Relaxed structures from a DFT study of Zr on Cu's site at the top of the slip by 1/2[1-10] on (110) in Cu (Fm-3m)

They can include metastable forms and reference structures, such as a clean host or a free molecule. Learned potentials proposed many of the starting structures, and made any amorphous part.

A guest at one site (Cu135Zr), relaxed in r2SCAN with the slip held:
136
Lattice="5.0568 -7.1514 0 5.0568 7.1514 0 0 -1.7878 21.5596" pbc="T T T"
Cu 3.794 -5.363 0.709
Cu 6.32 -5.363 0.709
Cu 1.264 -1.791 0.702
Cu 3.792 -1.786 0.708
Cu 6.321 -1.786 0.708
Cu 8.85 -1.791 0.702
Cu 3.792 1.788 0.704
Cu 6.322 1.788 0.704
Cu 5.057 -7.153 1.95
Cu 2.529 -3.576 1.963
Cu 5.057 -3.573 1.964
Cu 7.584 -3.576 1.963
Cu 2.528 0 1.958
Cu 5.057 0.001 1.969
Cu 7.586 0 1.958
Cu 5.057 3.573 1.958
Cu 3.791 -5.362 3.215
Cu 6.323 -5.362 3.215
Cu 1.267 -1.79 3.211
Cu 3.794 -1.783 3.225
Cu 6.319 -1.783 3.225
Cu 8.846 -1.79 3.211
Cu 3.795 1.784 3.222
Cu 6.318 1.784 3.222
Cu 5.057 -7.152 4.441
Cu 2.528 -3.575 4.472
Cu 5.057 -3.574 4.471
Cu 7.586 -3.575 4.472
Cu 2.534 0 4.471
Cu 5.057 0 4.498
Cu 7.579 0 4.471
Cu 5.057 3.574 4.467
Cu 3.796 -5.372 5.712
Cu 6.318 -5.372 5.712
Cu 1.262 -1.78 5.711
Cu 8.852 -1.78 5.711
Cu 3.797 1.795 5.748
Cu 6.316 1.795 5.748
Cu 3.796 -1.795 5.751
Cu 6.317 -1.795 5.751
Cu 5.057 -7.151 6.963
Cu 2.528 -3.575 6.962
Cu 5.057 -3.601 6.979
Cu 7.586 -3.575 6.962
Cu 2.541 0 6.963
Cu 5.057 -0.001 7.011
Cu 7.572 0 6.963
Cu 5.057 3.6 6.975
Cu 3.728 -5.352 8.226
Cu 6.385 -5.352 8.226
Cu 1.325 -1.797 8.225
Cu 8.789 -1.797 8.225
Cu 3.829 -1.848 8.31
Cu 6.284 -1.848 8.31
Cu 3.829 1.846 8.307
Cu 6.284 1.846 8.307
Cu 2.674 -0.001 9.388
Cu 7.439 -0.001 9.388
Cu 5.057 -3.715 9.474
Cu 2.527 -3.576 9.492
Cu 7.586 -3.576 9.492
Cu 5.057 -0.001 9.464
Cu 5.057 3.714 9.469
Zr 5.057 -7.148 9.699
Cu 5.057 -1.828 10.902
Cu 2.415 -1.739 10.944
Cu 7.699 -1.739 10.944
Cu 2.415 1.74 10.944
Cu 7.698 1.74 10.944
Cu 5.057 1.83 10.898
Cu 5.057 -5.211 11.272
Cu 5.057 5.208 11.269
Cu 3.791 0.001 12.075
Cu 6.323 0.001 12.075
Cu 3.749 -3.478 12.181
Cu 6.365 -3.478 12.181
Cu 3.746 3.479 12.179
Cu 6.368 3.479 12.179
Cu 1.241 -0.002 12.273
Cu 8.872 -0.002 12.273
Cu 5.057 -1.752 13.423
Cu 5.057 1.753 13.418
Cu 2.507 -1.775 13.461
Cu 7.606 -1.775 13.461
Cu 2.506 1.774 13.46
Cu 7.608 1.774 13.46
Cu 5.057 -5.338 13.601
Cu 5.057 5.339 13.599
Cu 3.791 -3.545 14.718
Cu 6.322 -3.545 14.718
Cu 3.785 0 14.679
Cu 6.329 0 14.679
Cu 3.79 3.545 14.716
Cu 6.324 3.545 14.716
Cu 1.263 0 14.782
Cu 8.851 0 14.782
Cu 5.057 -5.345 16.033
Cu 2.522 -1.789 15.976
Cu 5.057 -1.768 15.964
Cu 7.591 -1.789 15.976
Cu 2.521 1.789 15.975
Cu 5.057 1.767 15.959
Cu 7.592 1.789 15.975
Cu 5.057 5.346 16.029
Cu 3.791 -3.561 17.238
Cu 6.323 -3.561 17.238
Cu 3.785 0 17.221
Cu 6.328 0 17.221
Cu 3.791 3.562 17.235
Cu 6.322 3.562 17.235
Cu 1.262 0 17.267
Cu 8.852 0 17.267
Cu 5.057 -5.355 18.512
Cu 2.524 -1.789 18.493
Cu 5.057 -1.779 18.489
Cu 7.59 -1.789 18.493
Cu 2.525 1.789 18.493
Cu 5.057 1.78 18.483
Cu 7.589 1.789 18.493
Cu 5.057 5.355 18.509
Cu 3.792 -0.001 19.744
Cu 6.322 -0.001 19.744
Cu 3.793 -3.569 19.753
Cu 6.32 -3.569 19.753
Cu 1.262 0 19.765
Cu 8.851 0 19.765
Cu 3.792 3.569 19.751
Cu 6.321 3.569 19.751
Cu 5.057 -5.358 21.015
Cu 2.527 -1.788 21.005
Cu 5.057 -1.785 21.011
Cu 7.587 -1.788 21.005
Cu 2.527 1.788 21.007
Cu 5.057 1.783 21.003
Cu 7.587 1.788 21.007
Cu 5.057 5.36 21.007

A guest at one site (Cu135Zr), relaxed in r2SCAN with the slip held:
136
Lattice="5.0568 -7.1514 0 5.0568 7.1514 0 0 -1.7878 21.5596" pbc="T T T"
Cu 3.792 -5.363 0.701
Cu 6.321 -5.364 0.688
Cu 1.264 -1.788 0.7
Cu 3.793 -1.789 0.7
Cu 6.321 -1.787 0.702
Cu 8.849 -1.789 0.7
Cu 3.793 1.788 0.701
Cu 6.321 1.788 0.706
Cu 5.053 -7.151 1.959
Cu 2.526 -3.579 1.962
Cu 5.054 -3.576 1.961
Cu 7.588 -3.576 1.961
Cu 2.532 0.001 1.959
Cu 5.058 0.003 1.965
Cu 7.584 0.003 1.965
Cu 5.06 3.573 1.962
Cu 3.791 -5.363 3.229
Cu 6.321 -5.363 3.188
Cu 1.264 -1.785 3.218
Cu 3.792 -1.787 3.212
Cu 6.321 -1.791 3.221
Cu 8.85 -1.787 3.212
Cu 3.794 1.788 3.229
Cu 6.321 1.787 3.23
Cu 5.06 -7.141 4.47
Cu 2.525 -3.573 4.48
Cu 5.06 -3.585 4.471
Cu 7.582 -3.585 4.471
Cu 2.525 0.01 4.47
Cu 5.059 -0.003 4.484
Cu 7.583 -0.003 4.484
Cu 5.06 3.578 4.48
Cu 6.321 -5.363 5.718
Cu 1.264 -1.772 5.745
Cu 3.792 -1.788 5.7
Cu 8.85 -1.788 5.7
Cu 6.321 1.787 5.747
Cu 3.788 -5.364 5.765
Cu 6.321 -1.803 5.75
Cu 3.797 1.788 5.765
Cu 5.01 -7.173 6.982
Cu 2.506 -3.551 6.985
Cu 5.007 -3.552 6.984
Cu 7.634 -3.552 6.984
Cu 2.575 -0.022 6.982
Cu 5.08 -0.026 6.99
Cu 7.562 -0.026 6.99
Cu 5.079 3.6 6.985
Cu 3.794 -1.788 8.248
Cu 8.848 -1.788 8.248
Cu 3.693 -5.364 8.336
Cu 6.321 -1.91 8.344
Cu 1.264 -1.67 8.333
Cu 3.892 1.788 8.336
Cu 6.321 1.787 8.28
Zr 6.321 -5.358 8.456
Cu 2.453 -3.533 9.44
Cu 5.13 -0.041 9.447
Cu 7.512 -0.041 9.447
Cu 5.132 3.618 9.44
Cu 4.856 -7.23 9.581
Cu 4.85 -3.498 9.59
Cu 7.792 -3.498 9.59
Cu 2.729 -0.079 9.581
Cu 5.021 1.791 10.927
Cu 7.621 1.791 10.927
Cu 5.074 -5.366 11.016
Cu 2.523 -1.847 11.047
Cu 2.512 1.785 11.016
Cu 5.062 5.304 11.047
Cu 5.066 -1.729 11.05
Cu 7.576 -1.729 11.05
Cu 6.321 -3.563 12.149
Cu 1.264 -0.015 12.148
Cu 3.809 -3.584 12.17
Cu 3.779 0.008 12.17
Cu 8.863 0.008 12.17
Cu 6.321 0.058 12.156
Cu 6.321 3.522 12.153
Cu 3.777 3.567 12.17
Cu 5.045 1.788 13.446
Cu 7.597 1.788 13.446
Cu 5.064 -5.363 13.479
Cu 2.523 -1.798 13.477
Cu 5.063 -1.778 13.478
Cu 7.579 -1.778 13.478
Cu 2.521 1.788 13.479
Cu 5.062 5.353 13.477
Cu 3.797 -3.577 14.707
Cu 6.321 -3.574 14.706
Cu 1.264 -0.002 14.703
Cu 3.789 0.001 14.705
Cu 6.321 0.014 14.708
Cu 8.853 0.001 14.705
Cu 3.788 3.575 14.707
Cu 6.321 3.562 14.702
Cu 5.059 -5.364 15.979
Cu 2.528 -1.791 15.973
Cu 5.057 -1.784 15.974
Cu 7.585 -1.784 15.974
Cu 2.527 1.787 15.979
Cu 5.053 1.788 15.966
Cu 7.589 1.788 15.966
Cu 5.057 5.36 15.973
Cu 3.794 -3.575 17.226
Cu 6.321 -3.573 17.223
Cu 1.264 -0.003 17.22
Cu 3.791 0 17.225
Cu 6.321 0.003 17.228
Cu 8.851 0 17.225
Cu 3.791 3.576 17.226
Cu 6.321 3.573 17.221
Cu 5.058 -5.363 18.49
Cu 2.529 -1.79 18.486
Cu 5.058 -1.786 18.488
Cu 7.584 -1.786 18.488
Cu 2.527 1.788 18.49
Cu 5.058 1.788 18.484
Cu 7.584 1.788 18.484
Cu 5.057 5.362 18.486
Cu 3.793 -3.576 19.743
Cu 6.321 -3.575 19.743
Cu 1.264 -0.001 19.734
Cu 3.792 0.001 19.742
Cu 6.321 0 19.75
Cu 8.85 0.001 19.742
Cu 3.792 3.575 19.743
Cu 6.321 3.576 19.742
Cu 5.058 -5.364 21.006
Cu 2.528 -1.788 21.004
Cu 5.056 -1.788 21.005
Cu 7.586 -1.788 21.005
Cu 2.527 1.787 21.006
Cu 5.057 1.789 21.002
Cu 7.585 1.789 21.002
Cu 5.057 5.364 21.004

A guest at one site (Cu135Zr), relaxed in r2SCAN with the slip held:
136
Lattice="5.0568 -7.1514 0 5.0568 7.1514 0 0 -1.7878 21.5596" pbc="T T T"
Cu 3.79 -5.36 0.691
Cu 6.323 -5.36 0.691
Cu 1.267 -1.791 0.688
Cu 3.792 -1.782 0.702
Cu 6.322 -1.782 0.702
Cu 8.847 -1.791 0.688
Cu 3.794 1.782 0.699
Cu 6.32 1.782 0.699
Cu 5.057 -7.151 1.903
Cu 2.528 -3.575 1.95
Cu 7.585 -3.575 1.95
Cu 5.057 -3.57 1.952
Cu 2.527 0 1.962
Cu 5.057 -0.001 1.973
Cu 7.586 0 1.962
Cu 5.057 3.57 1.951
Cu 3.798 -5.366 3.198
Cu 6.316 -5.366 3.198
Cu 1.259 -1.785 3.196
Cu 3.791 -1.784 3.229
Cu 6.323 -1.784 3.229
Cu 8.854 -1.785 3.196
Cu 3.793 1.783 3.225
Cu 6.321 1.783 3.225
Cu 5.057 -7.149 4.403
Cu 2.528 -3.576 4.443
Cu 7.586 -3.576 4.443
Cu 5.057 -3.571 4.472
Cu 2.522 0 4.496
Cu 5.057 -0.001 4.499
Cu 7.592 0 4.496
Cu 5.057 3.571 4.468
Cu 3.739 -5.299 5.717
Cu 6.375 -5.299 5.717
Cu 1.316 -1.85 5.712
Cu 8.798 -1.85 5.712
Cu 3.81 -1.816 5.763
Cu 6.303 -1.816 5.763
Cu 3.81 1.814 5.758
Cu 6.303 1.814 5.758
Cu 2.528 -3.576 7.044
Cu 5.057 -3.622 7.025
Cu 7.586 -3.576 7.044
Cu 2.618 0 6.997
Cu 5.057 -0.001 7.008
Cu 7.495 0 6.997
Cu 5.057 3.621 7.018
Zr 5.057 -7.15 7.053
Cu 3.799 -1.805 8.327
Cu 6.314 -1.805 8.327
Cu 3.799 1.805 8.323
Cu 6.314 1.805 8.323
Cu 3.759 -5.3 8.424
Cu 6.354 -5.3 8.424
Cu 1.3 -1.851 8.414
Cu 8.813 -1.851 8.414
Cu 5.057 -3.535 9.516
Cu 2.532 0 9.453
Cu 5.057 0 9.469
Cu 7.582 0 9.453
Cu 5.057 3.538 9.507
Cu 5.057 -7.155 9.649
Cu 2.526 -3.575 9.587
Cu 7.587 -3.575 9.587
Cu 5.057 -5.318 11.011
Cu 5.057 -1.758 11
Cu 2.526 -1.744 11.005
Cu 7.588 -1.744 11.005
Cu 2.524 1.744 11.004
Cu 7.589 1.744 11.004
Cu 5.057 1.762 10.995
Cu 5.057 5.314 11.012
Cu 3.786 -3.559 12.14
Cu 6.328 -3.559 12.14
Cu 3.783 3.558 12.141
Cu 6.331 3.558 12.141
Cu 1.246 0 12.171
Cu 3.794 0.001 12.174
Cu 6.319 0.001 12.174
Cu 8.868 0 12.171
Cu 5.057 -5.35 13.459
Cu 2.523 -1.788 13.458
Cu 5.057 -1.79 13.465
Cu 7.591 -1.788 13.458
Cu 2.522 1.788 13.458
Cu 5.057 1.789 13.46
Cu 7.592 1.788 13.458
Cu 5.057 5.351 13.456
Cu 3.791 -3.572 14.698
Cu 6.323 -3.572 14.698
Cu 1.263 0 14.707
Cu 3.79 0 14.703
Cu 6.324 0 14.703
Cu 8.85 0 14.707
Cu 3.791 3.573 14.697
Cu 6.322 3.573 14.697
Cu 5.057 -5.36 15.959
Cu 2.527 -1.789 15.963
Cu 5.057 -1.789 15.966
Cu 7.587 -1.789 15.963
Cu 2.527 1.789 15.964
Cu 5.057 1.787 15.962
Cu 7.586 1.789 15.964
Cu 5.057 5.361 15.955
Cu 3.793 -3.574 17.22
Cu 6.321 -3.574 17.22
Cu 1.263 0.001 17.221
Cu 3.793 -0.001 17.219
Cu 6.321 -0.001 17.219
Cu 8.851 0.001 17.221
Cu 3.793 3.574 17.217
Cu 6.321 3.574 17.217
Cu 5.057 -5.361 18.476
Cu 2.526 -1.788 18.476
Cu 5.057 -1.788 18.485
Cu 7.587 -1.788 18.476
Cu 2.527 1.788 18.477
Cu 5.057 1.785 18.477
Cu 7.586 1.788 18.477
Cu 5.057 5.363 18.464
Cu 3.791 -3.575 19.74
Cu 6.323 -3.575 19.74
Cu 1.262 0.001 19.737
Cu 3.791 -0.001 19.737
Cu 6.322 -0.001 19.737
Cu 8.851 0.001 19.737
Cu 3.794 3.574 19.734
Cu 6.32 3.574 19.734
Cu 5.057 -5.358 20.995
Cu 2.526 -1.787 20.994
Cu 5.057 -1.788 21.002
Cu 7.587 -1.787 20.994
Cu 2.528 1.787 20.995
Cu 5.057 1.783 20.995
Cu 7.585 1.787 20.995
Cu 5.057 5.363 20.976

A guest at one site (Cu135Zr), relaxed in r2SCAN with the slip held:
136
Lattice="5.0568 -7.1514 0 5.0568 7.1514 0 0 -1.7878 21.5596" pbc="T T T"
Zr 6.321 -5.363 0.717
Cu 1.264 -1.751 0.713
Cu 3.793 -1.788 0.715
Cu 6.321 -1.825 0.717
Cu 8.849 -1.788 0.715
Cu 3.884 1.788 0.715
Cu 6.321 1.788 0.715
Cu 8.758 1.788 0.715
Cu 5.004 -7.219 2.038
Cu 2.512 -3.556 1.987
Cu 5.006 -3.509 2.042
Cu 7.636 -3.509 2.042
Cu 2.581 -0.067 2.038
Cu 5.073 -0.019 1.992
Cu 7.568 -0.019 1.992
Cu 5.073 3.596 1.987
Cu 3.802 -5.364 3.247
Cu 3.783 1.787 3.247
Cu 6.321 1.789 3.248
Cu 1.264 -1.798 3.278
Cu 3.793 -1.787 3.315
Cu 6.321 -1.778 3.282
Cu 8.849 -1.787 3.315
Cu 6.321 -5.365 3.358
Cu 2.531 -3.581 4.52
Cu 5.056 0.006 4.524
Cu 7.586 0.006 4.524
Cu 5.055 3.57 4.52
Cu 5.063 -7.15 4.552
Cu 5.062 -3.578 4.553
Cu 7.58 -3.578 4.553
Cu 2.523 0.001 4.552
Cu 3.795 -5.364 5.79
Cu 1.264 -1.794 5.804
Cu 3.793 -1.788 5.807
Cu 6.321 -1.781 5.806
Cu 8.849 -1.788 5.807
Cu 3.791 1.787 5.79
Cu 6.321 1.789 5.78
Cu 6.321 -5.363 5.858
Cu 5.054 -7.155 7.045
Cu 2.529 -3.583 7.033
Cu 5.054 -3.572 7.047
Cu 7.588 -3.572 7.047
Cu 2.531 -0.004 7.045
Cu 5.058 0.007 7.037
Cu 7.584 0.007 7.037
Cu 5.056 3.568 7.033
Cu 3.794 -5.364 8.349
Cu 1.264 -1.791 8.349
Cu 3.793 -1.787 8.348
Cu 6.321 -1.785 8.349
Cu 8.849 -1.787 8.348
Cu 3.791 1.787 8.349
Cu 6.321 1.788 8.34
Cu 6.321 -5.363 8.373
Cu 5.057 -7.153 9.497
Cu 2.53 -3.577 9.491
Cu 5.056 -3.573 9.498
Cu 7.586 -3.573 9.498
Cu 2.528 -0.002 9.497
Cu 5.056 0 9.495
Cu 7.586 0 9.495
Cu 5.055 3.575 9.491
Cu 5.057 -5.362 10.978
Cu 2.528 -1.792 10.975
Cu 5.059 -1.785 10.978
Cu 7.583 -1.785 10.978
Cu 2.528 1.789 10.978
Cu 5.058 1.788 10.972
Cu 7.584 1.788 10.972
Cu 5.057 5.36 10.975
Cu 3.793 -3.576 12.121
Cu 6.321 -3.574 12.122
Cu 1.264 -0.001 12.108
Cu 3.791 0 12.12
Cu 6.321 0.001 12.132
Cu 8.851 0 12.12
Cu 3.792 3.576 12.121
Cu 6.321 3.573 12.122
Cu 5.058 -5.363 13.431
Cu 2.527 -1.789 13.429
Cu 5.055 -1.787 13.434
Cu 7.587 -1.787 13.434
Cu 2.527 1.789 13.431
Cu 5.056 1.788 13.43
Cu 7.586 1.788 13.43
Cu 5.058 5.362 13.429
Cu 1.264 0 14.648
Cu 3.792 -3.577 14.668
Cu 6.321 -3.571 14.669
Cu 3.791 0.001 14.668
Cu 6.321 0 14.677
Cu 8.851 0.001 14.668
Cu 3.793 3.575 14.668
Cu 6.321 3.572 14.669
Cu 5.055 -5.36 15.931
Cu 2.531 -1.791 15.929
Cu 5.057 -1.781 15.942
Cu 7.585 -1.781 15.942
Cu 2.531 1.791 15.931
Cu 5.058 1.781 15.938
Cu 7.584 1.781 15.938
Cu 5.054 5.36 15.929
Cu 1.264 0 17.135
Cu 3.793 -3.575 17.184
Cu 6.321 -3.569 17.188
Cu 3.791 0.001 17.201
Cu 6.321 -0.001 17.211
Cu 8.851 0.001 17.201
Cu 3.792 3.576 17.184
Cu 6.321 3.568 17.186
Cu 5.062 -5.365 18.436
Cu 2.523 -1.786 18.434
Cu 2.523 1.786 18.436
Cu 5.062 5.365 18.434
Cu 5.054 -1.782 18.467
Cu 7.588 -1.782 18.467
Cu 5.056 1.782 18.463
Cu 7.586 1.782 18.463
Cu 1.264 0.001 19.634
Cu 3.792 -3.576 19.676
Cu 6.321 -3.566 19.712
Cu 3.782 0 19.744
Cu 6.321 -0.001 19.742
Cu 8.86 0 19.744
Cu 3.793 3.575 19.676
Cu 6.321 3.566 19.709
Cu 2.579 -1.854 20.949
Cu 5.006 5.298 20.949
Cu 5.004 -5.297 20.953
Cu 5.073 -1.808 21.003
Cu 7.568 -1.808 21.003
Cu 5.073 1.807 20.998
Cu 7.569 1.807 20.998
Cu 2.581 1.855 20.953

A guest at one site (Cu135Zr), relaxed in r2SCAN with the slip held:
136
Lattice="5.0568 -7.1514 0 5.0568 7.1514 0 0 -1.7878 21.5596" pbc="T T T"
Cu 1.247 -1.768 0.722
Cu 8.866 -1.768 0.722
Cu 3.809 1.77 0.727
Cu 6.304 1.77 0.727
Cu 3.742 -1.722 0.778
Cu 6.372 -1.722 0.778
Cu 1.316 1.721 0.773
Cu 8.797 1.721 0.773
Cu 5.057 -7.161 2.012
Cu 2.539 -3.576 1.982
Cu 7.575 -3.576 1.982
Cu 2.529 0.001 2.048
Cu 5.057 0.01 2.016
Cu 7.585 0.001 2.048
Cu 5.057 3.577 1.983
Cu 5.057 -3.578 2.091
Cu 3.798 -5.362 3.291
Cu 6.315 -5.362 3.291
Cu 1.266 -1.793 3.259
Cu 3.798 -1.79 3.293
Cu 6.316 -1.79 3.293
Cu 8.847 -1.793 3.259
Cu 3.792 1.794 3.264
Cu 6.322 1.794 3.264
Cu 5.057 -7.158 4.533
Cu 2.53 -3.576 4.521
Cu 7.583 -3.576 4.521
Cu 2.529 -0.001 4.536
Cu 5.057 0.007 4.535
Cu 7.585 -0.001 4.536
Cu 5.057 3.577 4.511
Cu 5.057 -3.575 4.585
Cu 3.791 -5.367 5.8
Cu 6.323 -5.367 5.8
Cu 1.265 -1.795 5.788
Cu 3.79 -1.785 5.802
Cu 6.323 -1.785 5.802
Cu 8.849 -1.795 5.788
Cu 3.794 1.794 5.792
Cu 6.32 1.794 5.792
Cu 5.057 -7.157 7.036
Cu 2.53 -3.576 7.038
Cu 7.583 -3.576 7.038
Cu 2.528 0.001 7.036
Cu 5.057 0.005 7.037
Cu 7.586 0.001 7.036
Cu 5.057 3.575 7.028
Cu 5.057 -3.575 7.058
Cu 3.795 -5.364 8.343
Cu 6.319 -5.364 8.343
Cu 1.265 -1.79 8.339
Cu 3.794 -1.785 8.345
Cu 6.32 -1.785 8.345
Cu 8.848 -1.79 8.339
Cu 3.791 1.788 8.341
Cu 6.323 1.788 8.341
Cu 5.057 -7.158 9.489
Cu 2.529 -3.575 9.493
Cu 5.057 -3.571 9.504
Cu 7.584 -3.575 9.493
Cu 2.526 -0.001 9.49
Cu 5.057 0.006 9.494
Cu 7.588 -0.001 9.49
Cu 5.057 3.572 9.484
Cu 5.057 -5.368 10.956
Cu 2.531 -1.787 10.97
Cu 5.057 -1.781 10.971
Cu 7.583 -1.787 10.97
Cu 2.528 1.787 10.967
Cu 5.057 1.791 10.976
Cu 7.586 1.787 10.967
Cu 5.057 5.358 10.966
Cu 3.795 -3.575 12.117
Cu 6.319 -3.575 12.117
Cu 1.263 -0.003 12.116
Cu 3.791 0.003 12.121
Cu 6.322 0.003 12.121
Cu 8.851 -0.003 12.116
Cu 3.791 3.575 12.119
Cu 6.323 3.575 12.119
Cu 5.057 -5.364 13.403
Cu 2.529 -1.789 13.424
Cu 5.057 -1.782 13.424
Cu 7.585 -1.789 13.424
Cu 2.526 1.788 13.423
Cu 5.057 1.789 13.432
Cu 7.587 1.788 13.423
Cu 5.057 5.358 13.423
Cu 3.791 -3.573 14.66
Cu 6.323 -3.573 14.66
Cu 1.267 -0.003 14.658
Cu 3.792 0.007 14.672
Cu 6.321 0.007 14.672
Cu 8.847 -0.003 14.658
Cu 3.794 3.569 14.669
Cu 6.32 3.569 14.669
Cu 5.057 -5.364 15.875
Cu 2.528 -1.787 15.924
Cu 5.057 -1.781 15.927
Cu 7.585 -1.787 15.924
Cu 2.527 1.788 15.939
Cu 5.057 1.787 15.949
Cu 7.587 1.788 15.939
Cu 5.057 5.356 15.926
Cu 3.798 -3.577 17.169
Cu 6.315 -3.577 17.169
Cu 1.259 0.002 17.167
Cu 3.79 0.006 17.201
Cu 6.323 0.006 17.201
Cu 8.855 0.002 17.167
Cu 3.792 3.57 17.196
Cu 6.322 3.57 17.196
Cu 5.057 -5.361 18.369
Cu 2.528 -1.789 18.412
Cu 5.057 -1.778 18.448
Cu 7.586 -1.789 18.412
Cu 5.057 5.353 18.445
Cu 2.518 1.788 18.478
Cu 5.057 1.787 18.477
Cu 7.596 1.788 18.478
Cu 3.741 -3.509 19.687
Cu 6.373 -3.509 19.687
Cu 1.315 -0.065 19.682
Cu 8.799 -0.065 19.682
Cu 3.809 -0.02 19.738
Cu 6.304 -0.02 19.738
Cu 3.809 3.594 19.733
Cu 6.304 3.594 19.733
Zr 5.057 -5.364 21.01
Cu 2.528 -1.788 21.01
Cu 5.057 -1.824 21.012
Cu 7.585 -1.788 21.01
Cu 2.619 1.788 21.01
Cu 5.057 1.788 21.01
Cu 7.494 1.788 21.01
Cu 5.057 5.4 21.007
